Relaxed crystal structures

AgAl(SeO4)2 (C2/m), relaxed in r2SCAN:
{"group": "C2/m", "cell": {"a": 8.098, "b": 5.314, "c": 7.238, "beta": 87.69}, "sites": [["Ag", "2a", 0, 0, 0], ["Al", "2c", 0, 0, 0.5], ["Se", "4i", 0.3629, 0, 0.2863], ["O", "4i", 0.2277, 0, 0.4618], ["O", "4i", 0.2904, 0, 0.0824], ["O", "8j", 0.017, 0.2488, 0.6905]]}

AgSO4 (C2/c), relaxed in r2SCAN:
{"group": "C2/c", "cell": {"a": 8.039, "b": 5.199, "c": 8.06, "beta": 96.16}, "sites": [["Ag", "4c", 0.25, 0.25, 0], ["S", "4e", 0, 0.0926, 0.25], ["O", "8f", 0.154, -0.067, 0.2707], ["O", "8f", -0.0094, 0.2534, 0.401]]}

AgSO4 (C2/c), relaxed in HSE06:
{"group": "C2/c", "cell": {"a": 8.027, "b": 5.617, "c": 8.032, "beta": 96.95}, "sites": [["Ag", "4c", 0.25, 0.25, 0], ["S", "4e", 0, 0.0895, 0.25], ["O", "8f", 0.1533, -0.0572, 0.2801], ["O", "8f", -0.0165, 0.2393, 0.3984]]}

AgFe(SO4)2 (C2/m), relaxed in r2SCAN:
{"group": "C2/m", "cell": {"a": 8.089, "b": 5.21, "c": 7.261, "beta": 89.62}, "sites": [["Ag", "2a", 0, 0, 0], ["Fe", "2c", 0, 0, 0.5], ["S", "4i", 0.3558, 0, 0.281], ["O", "4i", 0.2354, 0, 0.4355], ["O", "4i", 0.2806, 0, 0.101], ["O", "8j", 0.0366, 0.268, 0.6982]]}

Ag2RuNbO6 (R-3), relaxed in r2SCAN:
{"group": "R-3", "cell": {"a": 5.451, "c": 13.567}, "sites": [["Ag", "6c", 0, 0, 0.2497], ["Ru", "3a", 0, 0, 0], ["Nb", "3b", 0, 0, 0.5], ["O", "18f", 0.0042, 0.4413, 0.7491]]}

Ag2RuNbO6 (R3), relaxed in r2SCAN:
{"group": "R3", "cell": {"a": 5.273, "c": 16.265}, "sites": [["Ag", "3a", 0, 0, 0.36], ["Ag", "3a", 0, 0, 0.6417], ["Ru", "3a", 0, 0, 0.156], ["Nb", "3a", 0, 0, 0.8435], ["O", "9b", 0.3207, 0.0367, 0.2313], ["O", "9b", 0.6704, 0.9473, 0.7627]]}

Ag2OsNbO6 (C2), relaxed in r2SCAN:
{"group": "C2", "cell": {"a": 5.379, "b": 9.1, "c": 6.217, "beta": 115.18}, "sites": [["Ag", "4c", 0.2093, 0, 0.4051], ["Os", "2a", 0, 0.3297, 0], ["Nb", "2a", 0, 0.6709, 0], ["O", "4c", 0.2057, 0.4969, 0.2], ["O", "4c", 0.2138, 0.3118, 0.8109], ["O", "4c", 0.2222, 0.687, 0.8107]]}

Ag2RuNbO6 (C2), relaxed in r2SCAN:
{"group": "C2", "cell": {"a": 5.366, "b": 9.04, "c": 6.203, "beta": 115.91}, "sites": [["Ag", "4c", 0.2084, 0, 0.402], ["Ru", "2a", 0, 0.3293, 0], ["Nb", "2a", 0, 0.6713, 0], ["O", "4c", 0.2079, 0.4967, 0.2033], ["O", "4c", 0.2101, 0.3121, 0.8094], ["O", "4c", 0.2197, 0.6871, 0.8091]]}

Ag2RuSbO6 (C2), relaxed in r2SCAN:
{"group": "C2", "cell": {"a": 5.347, "b": 9.098, "c": 6.187, "beta": 115.11}, "sites": [["Ag", "4c", 0.2103, 0, 0.4041], ["Ru", "2a", 0, 0.3303, 0], ["Sb", "2a", 0, 0.6693, 0], ["O", "4c", 0.2119, 0.4979, 0.1987], ["O", "4c", 0.2106, 0.3135, 0.8075], ["O", "4c", 0.2208, 0.6894, 0.808]]}

Ag2RuNbO6 (C2), relaxed in HSE06:
{"group": "C2", "cell": {"a": 5.358, "b": 9.017, "c": 6.249, "beta": 114.45}, "sites": [["Ag", "4c", 0.205, 0, 0.4028], ["Ru", "2a", 0, 0.3303, 0], ["Nb", "2a", 0, 0.6716, 0], ["O", "4c", 0.1969, 0.4978, 0.1989], ["O", "4c", 0.2164, 0.3123, 0.8162], ["O", "4c", 0.2268, 0.6897, 0.8149]]}

Ag2RuTaO6 (R-3), relaxed in HSE06:
{"group": "R-3", "cell": {"a": 5.458, "c": 13.518}, "sites": [["Ag", "6c", 0, 0, 0.2498], ["Ru", "3a", 0, 0, 0], ["Ta", "3b", 0, 0, 0.5], ["O", "18f", 0.0046, 0.4523, 0.7489]]}

Ag2RuNbO6 (R-3), relaxed in r2SCAN:
{"group": "R-3", "cell": {"a": 5.308, "c": 32.155}, "sites": [["Ag", "6c", 0, 0, 0.0674], ["Ag", "6c", 0, 0, 0.5714], ["Ru", "6c", 0, 0, 0.3313], ["Nb", "6c", 0, 0, 0.8249], ["O", "18f", 0.0052, 0.6201, 0.0327], ["O", "18f", 0.0126, 0.618, 0.5348]]}
